Relaxed structures from a DFT study of interstitial H in amorphous InGaZnO4 of low density (5.24 g/cm³)

They can include metastable forms and reference structures, such as a clean host or a free molecule. Learned potentials proposed many of the starting structures, and made any amorphous part.

A periodic cell (Ga24HIn24O96Zn24, charge +1), relaxed in r2SCAN:
169
Lattice="13.3354 0 0 0 13.3354 0 0 0 13.3354" pbc="T T T"
O 13.13 5.089 0.123
Ga 11.085 1.248 0.163
O 6.227 8.907 0.171
In 12.877 9.845 0.338
O 9.316 1.836 0.388
In 1.094 6.611 0.452
Zn 7.413 7.306 0.545
O 4.414 11.254 0.544
O 6.662 0.547 0.611
O 4.516 3.329 0.567
Ga 8.88 3.61 0.659
Ga 5.543 4.882 0.672
O 3.094 6.941 0.654
Zn 4.998 12.994 0.734
Zn 0.062 3.41 0.911
O 10.905 9.97 0.925
Ga 1.989 0.935 1.243
O 7.091 3.843 1.18
Zn 5.896 2.213 1.279
O 1.711 2.711 1.502
O 0.124 8.181 1.461
O 8.745 12.372 1.491
O 11.559 0.206 1.654
O 3.688 0.568 1.81
In 5.668 10.05 1.775
In 10.656 11.688 1.972
O 12.043 2.842 2.232
In 3.3 3.808 2.237
O 9.433 4.242 2.308
O 7.797 6.69 2.315
O 4.85 5.314 2.36
O 13.171 10.752 2.402
O 4.096 8.898 2.467
O 0.836 0.305 2.606
O 1.881 5.429 2.642
In 7.456 0.042 2.713
In 3.56 6.887 2.779
Ga 12.543 1.204 2.872
Zn 7.619 4.848 2.949
O 5.891 11.898 2.98
Ga 0.018 8.995 3.124
O 5.952 1.455 3.23
Ga 10.998 4.088 3.187
O 12.232 5.487 3.349
O 7.062 9.379 3.258
Ga 0.916 11.931 3.316
O 2.718 11.536 3.422
In 4.235 13.094 3.74
Ga 7.755 7.747 3.791
Ga 3.14 9.777 3.752
Ga 0.6 4.927 3.864
O 1.62 8.788 4.011
O 10.461 11.393 4.005
O 3.909 3.164 4.195
O 0.647 3.168 4.413
O 12.148 8.567 4.394
O 12.043 1.025 4.604
Ga 5.688 2.729 4.591
O 6.833 4.14 4.582
O 8.197 0.257 4.724
Zn 10.578 9.614 4.835
In 6.556 10.657 4.787
O 10.742 3.61 4.91
Zn 12.056 6.68 4.863
O 3.527 7.009 4.904
O 9.214 8.173 4.863
O 4.437 9.898 5.042
O 6.71 6.859 5.058
O 0.34 11.882 5.072
O 2.951 0.495 5.165
Ga 9.547 12.399 5.245
In 2.361 2.44 5.343
Zn 12.351 2.742 5.523
O 0.596 5.861 5.497
Zn 1.744 7.467 5.541
O 5.563 12.344 5.729
O 8.3 11.203 5.841
Ga 12.478 13.081 5.811
In 5.108 7.839 5.973
Ga 7.004 5.246 6.112
Ga 6.908 0.246 6.167
O 5.856 1.788 6.19
Zn 1.825 12.652 6.154
O 8.833 5.508 6.362
Ga 9.495 7.191 6.422
O 10.824 12.751 6.54
Zn 10.215 4.169 6.644
O 11.303 6.887 6.62
O 6.371 9.533 6.695
O 10.554 9.745 6.897
In 4.558 10.818 6.961
O 0.358 0.348 7.066
Zn 0.489 4.649 7.108
O 1.646 2.961 7.162
O 1.134 8.339 7.208
O 12.151 3.532 7.312
H 2.883 8.603 7.341
In 8.367 9.906 7.439
O 5.683 6.376 7.493
In 12.268 8.511 7.525
O 3.836 8.79 7.49
O 2.629 11.616 7.542
O 6.913 4.064 7.577
O 7.67 0.105 7.834
Zn 11.186 11.37 7.832
O 8.668 7.926 7.905
Zn 1.385 10.232 8.131
Ga 0.961 1.611 8.252
In 5.782 2.34 8.307
O 9.691 3.347 8.366
O 12.837 10.438 8.361
O 1.262 5.316 8.708
Zn 4.299 5.478 8.698
In 7.088 7.063 8.895
O 4.321 3.638 8.973
Ga 8.122 4.11 9.001
O 4.817 11.011 9.03
O 5.191 0.476 9.144
In 8.852 1.244 9.143
Ga 11.536 2.97 9.059
In 1.48 7.283 9.204
O 2.384 1.117 9.31
O 8.021 10.76 9.3
In 3.418 12.712 9.288
O 12.731 7.695 9.39
O 10.81 1.31 9.573
O 13.251 2.189 9.627
O 3.521 6.906 9.617
In 6.516 12.278 9.597
O 7.376 2.567 9.729
In 4.236 8.89 9.668
O 2.075 9.337 9.73
O 10.824 11.7 9.716
Zn 2.983 2.897 10.022
O 8.152 5.664 9.957
Zn 0.526 4.268 10.108
O 6.233 8.426 10.135
O 11.916 4.379 10.22
Zn 12.493 10.683 10.305
Ga 9.224 11.534 10.494
Zn 11.671 0.031 10.677
O 8.233 13.151 10.727
O 0.011 12.387 10.779
Ga 12.355 7.697 11.163
O 1.756 3.421 11.32
O 3.092 12.052 11.265
O 6.037 11.311 11.489
Zn 0.576 1.938 11.636
Zn 9.132 6.256 11.562
Zn 1.888 9.154 11.687
In 7.162 9.496 11.678
O 11.895 9.451 11.709
O 11.055 6.679 11.846
O 3.878 9.152 11.812
O 0.775 7.545 11.851
Ga 1.375 12.268 11.98
O 8.854 10.744 12.087
Ga 4.343 10.939 12.094
In 11.529 4.629 12.215
O 8.574 7.962 12.374
O 10.613 13.204 12.355
O 9.48 4.562 12.573
Zn 10.033 9.251 12.7
O 12.281 2.461 12.754
O 1.213 10.618 12.788
O 1.343 0.525 12.897
In 8.505 13.276 12.895
O 5.956 6.271 12.97
Zn 4.574 7.68 12.989

A periodic cell (Ga24HIn24O96Zn24, charge +1), relaxed in HSE06:
169
Lattice="13.3354 0 0 0 13.3354 0 0 0 13.3354" pbc="T T T"
O 13.14 5.091 0.121
Ga 11.078 1.259 0.159
O 6.218 8.909 0.192
In 12.875 9.862 0.341
O 9.316 1.872 0.379
In 1.079 6.628 0.426
O 4.45 11.258 0.53
O 6.642 0.572 0.593
O 4.514 3.337 0.595
Zn 7.4 7.301 0.564
Ga 8.886 3.642 0.665
Ga 5.529 4.89 0.689
O 3.06 6.957 0.681
Zn 4.976 13.016 0.717
Zn 0.06 3.416 0.929
O 10.907 10.011 0.899
Ga 1.98 0.942 1.245
O 7.098 3.873 1.178
Zn 5.919 2.24 1.285
O 0.102 8.18 1.433
O 1.716 2.713 1.516
O 8.706 12.416 1.462
O 11.523 0.201 1.647
O 3.669 0.549 1.816
In 5.655 10.049 1.787
In 10.588 11.701 1.944
O 12.05 2.831 2.249
In 3.297 3.811 2.258
O 9.443 4.246 2.316
O 7.797 6.7 2.339
O 4.826 5.326 2.364
O 13.21 10.732 2.388
O 4.099 8.893 2.482
O 0.811 0.286 2.578
In 7.426 0.038 2.717
O 1.895 5.412 2.687
In 3.543 6.888 2.794
Ga 12.521 1.178 2.862
Zn 7.635 4.855 2.964
O 5.875 11.904 2.991
Ga 0.028 8.985 3.101
O 5.961 1.47 3.224
Ga 11 4.07 3.203
O 7.042 9.39 3.274
Ga 0.919 11.923 3.305
O 12.234 5.46 3.378
O 2.716 11.522 3.427
In 4.212 13.079 3.725
Ga 7.745 7.76 3.807
Ga 3.14 9.766 3.765
Ga 0.605 4.92 3.892
O 1.624 8.766 3.99
O 10.423 11.383 3.967
O 3.91 3.16 4.205
O 12.144 8.564 4.352
O 0.661 3.173 4.457
O 12.048 1.009 4.596
Ga 5.69 2.73 4.596
O 6.827 4.145 4.589
O 8.189 0.24 4.712
Zn 10.584 9.606 4.823
In 6.543 10.662 4.799
O 10.722 3.57 4.911
Zn 12.07 6.695 4.865
O 3.54 7.033 4.912
O 9.207 8.176 4.869
O 2.952 0.496 5.147
O 6.711 6.864 5.074
O 4.43 9.909 5.054
O 0.349 11.887 5.06
Ga 9.542 12.385 5.23
In 2.375 2.436 5.356
Zn 12.344 2.726 5.52
O 0.597 5.868 5.509
Zn 1.748 7.469 5.543
O 8.293 11.199 5.834
O 5.573 12.336 5.752
Ga 12.486 13.074 5.803
In 5.116 7.834 5.989
Ga 7.016 5.246 6.118
Ga 6.91 0.25 6.164
O 5.858 1.789 6.191
Zn 1.831 12.653 6.152
O 8.842 5.516 6.361
Ga 9.5 7.199 6.426
O 10.835 12.72 6.51
Zn 10.201 4.147 6.641
O 11.307 6.92 6.618
O 6.368 9.531 6.686
O 10.557 9.742 6.896
O 0.364 0.359 7.048
In 4.56 10.812 6.966
Zn 0.499 4.633 7.112
O 1.673 2.948 7.172
O 1.137 8.348 7.209
O 12.157 3.52 7.312
H 2.898 8.602 7.351
In 8.362 9.905 7.419
O 5.704 6.378 7.51
In 12.269 8.519 7.542
O 3.846 8.788 7.495
O 2.637 11.618 7.543
O 6.925 4.06 7.576
O 7.665 0.162 7.831
Zn 11.178 11.365 7.838
O 8.661 7.937 7.899
Zn 1.388 10.228 8.133
Ga 0.968 1.603 8.251
In 5.804 2.33 8.31
O 9.695 3.358 8.376
O 12.836 10.435 8.37
O 1.259 5.326 8.707
Zn 4.318 5.463 8.71
In 7.1 7.074 8.899
O 4.353 3.62 8.989
Ga 8.125 4.115 9
O 4.815 11.009 9.023
Ga 11.542 2.965 9.057
O 5.199 0.471 9.159
In 8.847 1.251 9.152
In 1.492 7.284 9.182
O 8.026 10.821 9.235
O 2.389 1.091 9.299
In 3.432 12.703 9.287
O 12.749 7.695 9.383
O 10.799 1.31 9.557
O 13.253 2.172 9.618
O 3.526 6.906 9.601
In 6.509 12.272 9.602
O 7.385 2.575 9.733
In 4.243 8.879 9.671
O 2.092 9.323 9.721
O 10.808 11.7 9.721
O 8.15 5.671 9.948
Zn 3.018 2.852 10.029
Zn 0.545 4.257 10.099
O 6.246 8.439 10.126
O 11.935 4.349 10.238
Zn 12.48 10.699 10.312
Ga 9.201 11.531 10.485
Zn 11.642 0.03 10.677
O 8.218 13.151 10.741
O 13.328 12.397 10.807
Ga 12.37 7.7 11.152
O 1.775 3.405 11.302
O 3.094 12.041 11.258
O 6.04 11.281 11.469
Zn 0.585 1.942 11.64
Zn 9.141 6.254 11.558
Zn 1.889 9.157 11.675
O 11.911 9.441 11.713
In 7.15 9.466 11.706
O 11.07 6.677 11.818
O 0.783 7.54 11.838
O 3.882 9.149 11.807
O 8.853 10.672 12.029
Ga 1.378 12.269 11.977
Ga 4.35 10.932 12.086
In 11.545 4.643 12.213
O 8.566 7.936 12.399
O 10.572 13.235 12.352
O 9.51 4.576 12.587
Zn 10.042 9.231 12.686
O 12.29 2.456 12.769
O 1.199 10.618 12.773
In 8.48 0.027 12.885
O 1.37 0.523 12.894
O 5.931 6.276 12.988
Zn 4.55 7.679 13.01

A periodic cell (Ga24HIn24O96Zn24, net moment 1 μB), relaxed in r2SCAN:
169
Lattice="13.3354 0 0 0 13.3354 0 0 0 13.3354" pbc="T T T"
Ga 11.108 1.218 0.132
O 13.23 5.069 0.099
O 6.207 8.929 0.145
In 12.889 9.676 0.237
O 9.346 1.801 0.376
O 6.725 0.49 0.531
O 4.634 3.296 0.501
In 1.123 6.628 0.54
O 4.45 11.294 0.528
Ga 9 3.594 0.585
Ga 5.602 4.885 0.593
O 3.141 6.93 0.613
Zn 7.378 7.355 0.556
Zn 5.032 13.034 0.846
Zn 0.15 3.37 0.865
O 10.918 9.894 0.854
O 7.21 3.913 1.041
Zn 6.107 2.234 1.151
Ga 2.028 0.883 1.29
O 1.796 2.681 1.477
O 8.815 12.303 1.493
O 0.131 8.167 1.568
O 11.537 0.193 1.651
In 5.602 10.031 1.762
O 3.698 0.513 1.953
In 10.748 11.596 1.974
O 12.11 2.864 2.192
In 3.41 3.739 2.183
O 9.561 4.3 2.213
O 4.924 5.275 2.306
O 7.708 6.718 2.35
O 12.94 10.748 2.4
O 4.026 8.891 2.481
O 0.788 0.326 2.605
O 1.999 5.4 2.625
In 7.535 0.028 2.684
In 3.662 6.856 2.734
Zn 7.734 4.833 2.83
Ga 12.499 1.215 2.857
O 5.919 11.921 2.941
O 6.255 1.609 3.049
O 2.476 11.402 3.023
Ga 11.111 4.149 3.136
Ga 13.206 9.01 3.178
Ga 0.754 11.922 3.233
O 12.37 5.529 3.306
O 6.876 9.316 3.314
Ga 2.985 9.744 3.708
Ga 0.712 4.917 3.846
In 4.06 12.652 3.778
Ga 7.575 7.705 3.88
O 10.43 11.331 4.008
O 4.005 3.09 4.144
O 1.448 8.872 4.129
O 0.758 3.15 4.381
O 6.951 4.075 4.433
O 12.006 8.504 4.422
Ga 5.793 2.669 4.477
O 12.007 1.062 4.6
O 8.218 0.198 4.738
O 3.538 7.231 4.837
O 4.188 10.571 4.834
In 6.518 10.716 4.778
O 10.927 3.704 4.872
Zn 12.128 6.624 4.911
O 9.056 8.19 4.892
Zn 10.454 9.569 4.864
O 0.257 11.92 5.016
O 2.911 0.322 5.139
In 2.448 2.298 5.238
O 6.599 6.77 5.214
Ga 9.521 12.318 5.263
Zn 12.472 2.757 5.499
O 0.694 5.828 5.488
Zn 1.773 7.522 5.59
O 8.319 11.062 5.829
O 5.654 12.381 5.837
Ga 12.426 13.117 5.808
Ga 7.204 5.118 5.922
O 8.99 5.447 6.012
Ga 6.956 0.286 6.198
O 6.005 1.899 6.182
H 1.204 10.295 6.19
Zn 1.734 12.562 6.196
In 4.985 7.71 6.253
Ga 9.432 7.162 6.387
O 6.234 9.491 6.538
O 10.812 12.671 6.544
Zn 10.523 4.402 6.615
O 11.235 6.76 6.641
In 4.467 10.802 6.939
O 0.329 0.395 7.036
O 10.448 9.583 6.977
O 1.844 2.873 7.096
Zn 0.764 4.592 7.064
O 0.913 8.149 7.202
O 12.364 3.585 7.286
In 8.22 9.76 7.427
O 3.662 8.903 7.459
O 6.963 4.356 7.59
In 12.167 8.397 7.611
O 2.613 11.694 7.63
O 7.784 0.069 7.823
O 8.419 7.742 7.821
Zn 11.178 11.243 7.79
O 5.219 6.472 7.906
Zn 1.476 10.042 7.893
Ga 1.047 1.608 8.219
In 5.817 2.472 8.294
O 9.895 3.554 8.294
O 12.837 10.336 8.329
O 1.621 5.273 8.66
Ga 8.296 4.173 8.926
Ga 11.659 3.066 9.027
Zn 3.871 5.452 8.977
In 6.909 6.866 8.986
O 4.878 11.066 8.995
O 5.251 0.565 9.118
In 8.942 1.202 9.124
In 1.479 7.32 9.128
O 4.397 3.646 9.185
O 8.023 10.708 9.267
In 3.489 12.722 9.297
O 2.396 1.086 9.357
O 12.736 7.51 9.438
In 6.554 12.312 9.542
O 10.876 1.431 9.577
O 0.014 2.246 9.58
O 7.516 2.615 9.555
In 4.186 8.87 9.551
O 10.84 11.761 9.647
O 1.975 9.389 9.68
O 8.206 5.65 9.997
O 3.339 6.967 10.018
Zn 0.722 4.258 10.06
O 6.193 8.424 10.113
Zn 3.1 2.737 10.154
O 12.123 4.463 10.19
Zn 12.565 10.736 10.235
Ga 9.249 11.503 10.42
Zn 11.686 0.06 10.633
O 8.286 13.142 10.668
O 0.034 12.443 10.76
Ga 12.329 7.739 11.185
O 3.11 12.089 11.274
O 1.83 3.386 11.366
O 6.073 11.361 11.458
Zn 0.614 1.919 11.631
Zn 9.162 6.259 11.597
Zn 1.915 9.209 11.63
In 7.129 9.507 11.626
O 11.81 9.504 11.582
O 3.89 9.222 11.745
O 11.07 6.693 11.906
O 8.837 10.782 12.044
Ga 1.384 12.278 11.982
O 0.62 7.811 12.135
Ga 4.383 10.99 12.074
In 11.636 4.649 12.172
O 10.643 13.191 12.311
O 8.548 7.972 12.359
O 9.587 4.505 12.473
Zn 9.997 9.27 12.65
O 12.318 2.438 12.729
Zn 4.546 7.675 12.833
O 1.178 10.638 12.779
O 1.381 0.519 12.928
O 5.966 6.299 12.909
In 8.547 13.15 12.871

A periodic cell (Ga24HIn24O96Zn24, net moment 1 μB), relaxed in HSE06:
169
Lattice="13.3354 0 0 0 13.3354 0 0 0 13.3354" pbc="T T T"
Ga 11.102 1.238 0.14
O 13.222 5.075 0.12
O 6.216 8.931 0.18
In 12.854 9.807 0.271
O 9.344 1.844 0.363
O 6.691 0.532 0.507
O 4.614 3.321 0.532
In 1.113 6.651 0.453
O 4.487 11.285 0.517
Ga 8.992 3.631 0.597
Ga 5.58 4.903 0.62
Zn 7.379 7.343 0.577
O 3.107 6.951 0.653
O 10.882 9.964 0.838
Zn 5.015 13.043 0.818
Zn 0.145 3.38 0.896
O 7.204 3.945 1.044
Zn 6.103 2.268 1.153
Ga 2.021 0.889 1.29
O 1.798 2.682 1.497
O 0.101 8.191 1.451
O 8.758 12.367 1.468
O 11.502 0.196 1.653
In 5.606 10.034 1.782
O 3.683 0.489 1.943
In 10.657 11.635 1.957
O 12.104 2.848 2.209
In 3.399 3.754 2.212
O 9.556 4.303 2.228
O 4.899 5.298 2.321
O 7.719 6.73 2.377
O 12.955 10.735 2.378
O 4.057 8.882 2.508
O 0.764 0.301 2.571
In 7.492 0.044 2.697
O 2.014 5.381 2.686
Zn 7.731 4.843 2.849
In 3.631 6.858 2.766
Ga 12.487 1.195 2.854
O 6.26 1.642 3.046
O 2.467 11.38 3.012
O 5.899 11.934 2.959
Ga 13.224 8.978 3.105
Ga 11.098 4.123 3.156
Ga 0.749 11.908 3.223
O 12.357 5.49 3.346
O 6.889 9.339 3.328
Ga 2.99 9.734 3.708
In 4.024 12.64 3.753
Ga 0.709 4.913 3.879
Ga 7.586 7.724 3.897
O 1.467 8.803 4.045
O 10.412 11.339 3.978
O 4.003 3.094 4.156
O 12.008 8.498 4.33
O 0.759 3.151 4.416
Ga 5.793 2.677 4.491
O 6.95 4.084 4.456
O 12.027 1.035 4.595
O 8.211 0.2 4.73
Zn 10.48 9.564 4.84
O 4.162 10.595 4.84
In 6.509 10.73 4.784
O 10.873 3.633 4.873
Zn 12.137 6.648 4.91
O 3.561 7.245 4.864
O 9.071 8.184 4.905
O 0.285 11.906 5.011
O 2.914 0.345 5.107
O 6.627 6.769 5.223
Ga 9.527 12.328 5.244
In 2.458 2.317 5.258
Zn 12.457 2.741 5.496
O 0.69 5.84 5.503
Zn 1.783 7.524 5.599
O 8.319 11.085 5.804
Ga 12.447 13.094 5.8
O 5.673 12.355 5.882
Ga 7.201 5.117 5.951
O 8.983 5.457 6.124
H 1.185 10.222 6.093
Ga 6.956 0.283 6.2
O 5.971 1.871 6.172
Zn 1.762 12.588 6.185
In 5.023 7.699 6.264
Ga 9.459 7.176 6.408
O 6.255 9.489 6.515
O 10.827 12.662 6.517
Zn 10.445 4.282 6.619
O 11.26 6.832 6.629
O 10.476 9.621 6.948
In 4.479 10.78 6.943
O 0.337 0.385 7.027
O 1.817 2.87 7.098
Zn 0.717 4.592 7.082
O 0.933 8.199 7.201
O 12.317 3.56 7.292
In 8.244 9.793 7.387
O 3.732 8.88 7.474
O 6.971 4.243 7.561
In 12.186 8.435 7.609
O 2.617 11.675 7.605
O 7.769 0.151 7.835
O 8.472 7.806 7.84
Zn 11.171 11.266 7.808
O 5.359 6.436 7.878
Zn 1.466 10.068 7.938
Ga 1.037 1.598 8.217
In 5.83 2.434 8.295
O 9.845 3.482 8.33
O 12.839 10.363 8.34
O 1.556 5.29 8.666
Ga 8.254 4.162 8.935
Ga 11.645 3.033 9.044
Zn 3.984 5.45 8.958
In 6.975 6.954 9.004
O 4.867 11.069 8.992
O 5.241 0.55 9.134
O 4.396 3.621 9.14
In 1.487 7.319 9.133
In 8.921 1.242 9.154
O 8.026 10.792 9.179
O 2.398 1.063 9.33
In 3.485 12.706 9.282
O 12.738 7.547 9.411
In 6.541 12.311 9.544
O 10.858 1.405 9.593
O 0.005 2.224 9.575
O 7.482 2.623 9.617
In 4.195 8.879 9.561
O 2.006 9.371 9.692
O 10.83 11.732 9.675
O 3.385 6.961 9.929
O 8.216 5.663 9.969
Zn 3.106 2.718 10.129
Zn 0.709 4.253 10.058
O 6.211 8.463 10.127
O 12.102 4.42 10.213
Zn 12.556 10.729 10.249
Ga 9.216 11.505 10.408
Zn 11.654 0.033 10.656
O 8.27 13.146 10.691
O 0.016 12.433 10.802
Ga 12.378 7.72 11.171
O 1.837 3.372 11.34
O 3.116 12.074 11.262
O 6.078 11.337 11.445
Zn 0.621 1.922 11.638
Zn 9.183 6.254 11.584
Zn 1.917 9.19 11.637
O 11.885 9.474 11.631
In 7.126 9.489 11.678
O 3.899 9.211 11.756
O 11.098 6.695 11.88
O 0.74 7.649 11.953
O 8.847 10.693 11.98
Ga 1.399 12.273 11.979
Ga 4.392 10.978 12.066
In 11.646 4.659 12.182
O 10.605 13.214 12.334
O 8.549 7.935 12.386
O 9.609 4.526 12.496
Zn 10.017 9.232 12.633
O 12.328 2.435 12.75
O 1.181 10.627 12.769
O 1.407 0.51 12.923
O 5.942 6.309 12.935
Zn 4.532 7.682 12.881
In 8.519 13.265 12.867

A periodic cell (Ga24HIn24O96Zn24, charge -1), relaxed in r2SCAN:
169
Lattice="13.3354 0 0 0 13.3354 0 0 0 13.3354" pbc="T T T"
O 13.205 5.045 0.095
Ga 11.084 1.269 0.164
In 12.816 9.846 0.239
O 6.167 8.931 0.251
O 9.318 1.886 0.384
In 1.084 6.632 0.438
O 6.652 0.598 0.496
O 4.542 3.382 0.522
Zn 7.351 7.334 0.621
O 4.42 11.255 0.562
Ga 8.909 3.668 0.668
Ga 5.514 4.968 0.675
O 3.03 7.168 0.697
O 10.828 10.014 0.758
Zn 5.052 12.991 0.83
Zn 0.094 3.375 0.915
Zn 5.998 2.31 1.147
O 7.123 3.996 1.11
Ga 1.973 0.863 1.284
O 13.198 8.094 1.289
O 1.733 2.65 1.502
O 8.727 12.416 1.457
O 11.51 0.224 1.663
O 3.655 0.473 1.888
In 5.534 10.024 1.886
In 10.63 11.666 1.904
O 12.025 2.861 2.22
In 3.314 3.8 2.2
O 9.439 4.28 2.33
O 4.751 5.401 2.321
O 12.984 10.63 2.344
O 7.724 6.736 2.386
O 0.749 0.262 2.605
O 1.861 5.368 2.573
In 7.485 0.151 2.686
In 3.407 6.968 2.839
Ga 12.496 1.22 2.881
O 4.142 8.923 2.907
O 5.902 12.046 2.918
O 6.263 1.763 3.039
Zn 7.614 4.882 2.97
Ga 13.269 8.813 2.989
O 2.403 11.28 3.084
Ga 11.014 4.126 3.2
Ga 0.69 11.844 3.243
O 12.269 5.502 3.323
O 7.047 9.452 3.275
O 1.588 8.28 3.605
In 3.936 12.633 3.672
Ga 0.622 4.889 3.841
Ga 7.649 7.805 3.868
O 10.566 11.426 3.949
O 3.911 3.102 4.121
Ga 2.891 9.735 4.061
O 0.663 3.111 4.367
O 12.12 8.531 4.356
Ga 5.709 2.747 4.505
O 11.972 1.068 4.612
O 6.813 4.197 4.592
O 8.254 0.267 4.722
O 9.194 8.166 4.849
Zn 10.562 9.619 4.807
O 4.352 10.813 4.821
In 6.561 10.822 4.759
O 10.797 3.703 4.944
Zn 12.107 6.655 4.894
O 3.534 6.995 4.997
O 0.229 11.883 5.03
O 2.884 0.32 5.111
In 2.385 2.293 5.241
O 6.698 6.861 5.163
Ga 9.597 12.39 5.181
Zn 12.383 2.772 5.527
O 0.623 5.789 5.482
Zn 1.751 7.477 5.546
H 2.168 9.809 5.512
O 8.472 11.038 5.633
Ga 12.438 13.117 5.803
O 5.823 1.835 6.109
Ga 7.01 0.414 6.183
Ga 7.022 5.211 6.161
In 5.064 7.727 6.171
O 5.947 12.295 6.181
Zn 1.744 12.507 6.161
O 8.841 5.497 6.404
Ga 9.471 7.19 6.397
O 6.34 9.49 6.478
O 10.806 12.728 6.545
O 11.264 6.808 6.616
Zn 10.332 4.283 6.711
O 10.569 9.685 6.884
In 4.563 10.809 6.948
O 0.341 0.344 7.043
O 1.729 2.882 7.072
Zn 0.629 4.596 7.08
O 0.976 8.184 7.159
O 12.237 3.547 7.324
In 8.31 9.881 7.304
In 12.227 8.447 7.543
O 3.847 8.877 7.458
O 7.034 3.978 7.599
O 5.726 6.253 7.595
O 2.622 11.619 7.581
Zn 11.254 11.305 7.78
O 7.644 0.58 7.898
O 8.635 7.941 7.883
Zn 1.548 9.988 7.869
Ga 1.01 1.594 8.21
O 12.93 10.389 8.278
In 5.946 2.276 8.352
O 9.813 3.448 8.451
O 1.441 5.242 8.679
Zn 4.273 5.384 8.812
In 7.1 7.073 8.945
O 4.432 3.551 9.029
Ga 8.198 4.15 9.046
O 4.844 11.048 9.048
O 8.049 10.975 9.036
Ga 11.64 3.023 9.094
In 1.534 7.252 9.092
O 5.184 0.524 9.296
O 2.389 1.068 9.299
In 8.942 1.352 9.301
In 3.426 12.673 9.285
O 12.749 7.556 9.354
O 0.009 2.226 9.598
O 3.566 6.889 9.638
In 4.23 8.905 9.554
In 6.504 12.311 9.612
O 10.899 1.387 9.697
O 2.045 9.287 9.678
O 10.879 11.712 9.664
O 7.474 2.673 9.9
O 8.211 5.713 9.986
Zn 3.101 2.757 10.05
Zn 0.694 4.243 10.115
O 6.263 8.506 10.1
O 12.083 4.43 10.244
Zn 12.608 10.668 10.186
Ga 9.236 11.51 10.356
O 8.273 13.136 10.721
Zn 11.685 13.318 10.709
O 0.032 12.375 10.794
Ga 12.407 7.667 11.12
O 1.869 3.338 11.339
O 3.111 12.055 11.286
O 6.081 11.324 11.521
Zn 0.616 1.913 11.642
Zn 9.141 6.259 11.618
Zn 1.911 9.122 11.629
O 11.935 9.438 11.585
O 3.907 9.179 11.744
O 0.811 7.503 11.817
In 7.112 9.464 11.751
O 11.07 6.728 11.872
O 8.886 10.593 11.865
Ga 1.397 12.232 11.993
Ga 4.372 10.953 12.103
In 11.591 4.663 12.207
O 8.519 7.914 12.441
O 10.599 13.214 12.374
O 9.553 4.566 12.569
Zn 10.054 9.16 12.559
O 12.313 2.444 12.749
O 1.214 10.567 12.764
O 1.338 0.479 12.926
O 5.909 6.335 12.938
In 8.491 13.334 12.866
Zn 4.531 7.724 12.963
